Relaxed surfaces of SiSe2O6 (P42/m)

Miller indices refer to the conventional cell with roughly a = 6.0 Å, c = 9.0 Å. A slab's termination, or an adsorbate's site, needn't be the most stable one. Unless it was free, the lattice is the bulk crystal's, which may come from another functional.

A (100) slab (24 O, 8 Se and 4 Si atoms), relaxed in r2SCAN+rVV10 with the first 12 atoms held:
36
Lattice="6.0222 0 0 0 8.7224 0 0 0 26.4048" pbc="T T F"
O 0.514 1.315 11.464
O 0.514 7.408 11.464
Se 1.662 0 11.839
O 2.781 4.361 11.793
Se 4.375 4.361 11.854
O 4.42 0 12.972
O 1.602 0 13.433
Se 4.36 0 14.566
Se 1.648 4.361 14.551
O 3.241 4.361 14.612
O 5.508 1.315 14.941
O 5.508 7.408 14.941
O 3.754 0 7.417
O 3.05 4.361 8.22
Se 1.477 4.361 8.432
Se 4.254 0 8.922
O 5.513 1.285 8.936
O 5.513 7.438 8.936
O 1.271 3.049 9.649
O 1.271 5.673 9.649
Si 0.009 2.187 10.187
Si 0.009 6.535 10.187
O 4.748 3.052 10.693
O 4.748 5.67 10.693
O 1.274 3.052 15.712
O 1.274 5.67 15.712
Si 6.013 2.187 16.218
Si 6.013 6.535 16.218
O 4.751 3.049 16.756
O 4.751 5.673 16.756
Se 1.768 0 17.483
O 0.509 1.285 17.469
O 0.509 7.438 17.469
Se 4.546 4.361 17.972
O 2.972 4.361 18.185
O 2.269 0 18.988

A (110) slab (36 O, 12 Se and 6 Si atoms), relaxed in r2SCAN+rVV10 with the first 22 atoms held:
54
Lattice="8.7224 0 0 0 8.5167 0 0 0 29.266" pbc="T T F"
O 0 3.099 11.208
Se 0 4.269 12.293
Se 0 8.506 12.715
O 1.315 3.722 13.369
O 7.408 3.722 13.369
O 4.361 7.683 13.474
O 0 1.159 13.799
O 3.046 5.522 14.097
O 5.676 5.522 14.097
Se 4.361 1.918 14.623
Si 2.181 4.258 14.633
Si 6.542 4.258 14.633
Se 4.361 6.599 14.643
O 3.046 2.995 15.169
O 5.676 2.995 15.169
O 0 7.358 15.467
O 4.361 0.834 15.792
O 1.315 4.795 15.897
O 7.408 4.795 15.897
Se 0 0.01 16.551
Se 0 4.248 16.974
O 0 5.418 18.058
O 0 7.514 6.934
Se 0 8.414 8.237
O 4.361 3.113 9.047
O 1.272 7.633 9.253
O 7.45 7.633 9.253
O 3.074 0.932 9.723
O 5.648 0.932 9.723
Se 4.361 2.071 10.248
Se 4.361 6.004 10.423
Si 2.187 8.285 10.426
Si 6.535 8.285 10.426
O 3.038 7.045 11.051
O 5.684 7.045 11.051
O 4.361 4.828 11.5
O 1.342 0.477 11.629
O 7.38 0.477 11.629
O 1.342 8.04 17.637
O 7.38 8.04 17.637
O 4.361 3.689 17.766
O 3.038 1.471 18.215
O 5.684 1.471 18.215
Si 2.187 0.232 18.84
Si 6.535 0.232 18.84
Se 4.361 2.512 18.843
Se 4.361 6.445 19.018
O 3.074 7.585 19.543
O 5.648 7.585 19.543
O 1.272 0.884 20.013
O 7.45 0.884 20.013
O 4.361 5.404 20.219
Se 0 0.103 21.029
O 0 1.003 22.332

A (210) slab (48 O, 16 Se and 8 Si atoms), relaxed in r2SCAN+rVV10 with the first 40 atoms held:
72
Lattice="8.7224 0 0 0 13.4661 0 0 0 29.2107" pbc="T T F"
O 1.315 5.277 11.89
O 7.408 5.277 11.89
O 1.315 10.882 11.934
O 7.408 10.882 11.934
O 0 13.449 12.336
Se 4.361 3.169 12.509
Se 0 10.023 12.783
O 3.046 6.755 13.15
O 5.676 6.755 13.15
O 4.361 9.002 13.242
O 4.361 1.771 13.275
Si 2.181 5.386 13.259
Si 6.542 5.386 13.259
O 3.046 4.018 13.368
O 5.676 4.018 13.368
Se 0 0.75 13.735
Se 4.361 7.604 14.009
O 0 10.79 14.181
O 1.315 5.496 14.627
O 7.408 5.496 14.627
O 1.315 13.357 14.583
O 7.408 13.357 14.583
O 0 8.063 15.03
Se 4.361 11.249 15.202
Se 0 4.636 15.476
O 3.046 1.369 15.843
O 5.676 1.369 15.843
O 4.361 3.615 15.935
Si 2.181 0 15.952
Si 6.542 0 15.952
O 4.361 9.851 15.969
O 3.046 12.098 16.061
O 5.676 12.098 16.061
Se 0 8.83 16.428
Se 4.361 2.217 16.702
O 0 5.403 16.874
O 1.315 0.109 17.321
O 7.408 0.109 17.321
O 1.315 7.97 17.277
O 7.408 7.97 17.277
O 0 11.238 7.034
Se 0 11.589 8.578
O 1.279 10.492 9.23
O 7.444 10.492 9.23
O 0 6.043 9.719
Se 4.361 8.553 9.755
O 4.361 7.058 10.291
O 3.067 12.011 10.347
O 5.655 12.011 10.347
O 4.361 0.817 10.432
Si 2.181 10.666 10.569
Si 6.542 10.666 10.569
O 3.038 9.295 10.727
O 5.684 9.295 10.727
Se 4.361 12.899 11.215
Se 0 6.353 11.273
Se 0 12.499 17.938
Se 4.361 5.954 17.996
O 3.038 9.557 18.484
O 5.684 9.557 18.484
Si 2.181 8.186 18.641
Si 6.542 8.186 18.641
O 4.361 4.57 18.778
O 3.067 6.842 18.864
O 5.655 6.842 18.864
O 4.361 11.794 18.92
Se 4.361 10.3 19.456
O 0 12.81 19.491
O 1.279 8.361 19.98
O 7.444 8.361 19.98
Se 0 7.264 20.632
O 0 7.615 22.177

A (120) slab (48 O, 16 Se and 8 Si atoms), relaxed in r2SCAN+rVV10 with the first 36 atoms held:
72
Lattice="8.7224 0 0 0 13.4661 0 0 0 27.7443" pbc="T T F"
O 3.046 1.785 11.496
O 5.676 1.785 11.496
O 1.315 3.723 11.617
O 7.408 3.723 11.617
Se 0 4.917 11.795
O 0 7.891 12.015
Se 4.361 11.503 12.056
O 4.361 5.897 12.336
Si 2.181 2.693 12.526
Si 6.542 2.693 12.526
O 4.361 12.956 12.715
Se 4.361 7.349 12.995
O 0 10.962 13.036
Se 0 0.47 13.256
O 1.315 1.664 13.434
O 7.408 1.664 13.434
O 3.046 3.602 13.555
O 5.676 3.602 13.555
O 3.046 7.171 14.189
O 5.676 7.171 14.189
O 1.315 9.109 14.31
O 7.408 9.109 14.31
Se 0 10.303 14.489
Se 4.361 3.423 14.749
O 0 13.277 14.708
O 4.361 11.283 15.03
Si 2.181 8.08 15.219
Si 6.542 8.08 15.219
O 4.361 4.876 15.408
O 0 2.882 15.729
Se 4.361 12.736 15.688
Se 0 5.856 15.949
O 1.315 7.05 16.127
O 7.408 7.05 16.127
O 3.046 8.988 16.248
O 5.676 8.988 16.248
O 4.361 9.292 6.577
Se 4.361 10.437 7.672
O 0 0.547 8.328
O 3.079 9.877 8.818
O 5.644 9.877 8.818
O 1.283 11.772 8.945
O 7.439 11.772 8.945
O 4.361 0.826 9.427
Se 0 12.917 9.473
Si 2.183 10.759 9.844
Si 6.539 10.759 9.844
Se 4.361 2.14 10.319
O 0 5.548 10.334
Se 0 8.535 10.559
O 1.332 9.719 10.755
O 7.39 9.719 10.755
O 3.044 11.696 10.862
O 5.678 11.696 10.862
O 3.044 12.543 16.882
O 5.678 12.543 16.882
O 1.332 1.054 16.989
O 7.39 1.054 16.989
Se 0 2.238 17.185
O 0 5.225 17.411
Se 4.361 8.632 17.425
Si 2.183 0.014 17.9
Si 6.539 0.014 17.9
O 4.361 9.947 18.317
Se 0 11.322 18.271
O 1.283 12.467 18.799
O 7.439 12.467 18.799
O 3.079 0.896 18.926
O 5.644 0.896 18.926
O 0 10.226 19.416
Se 4.361 0.336 20.073
O 4.361 1.481 21.167
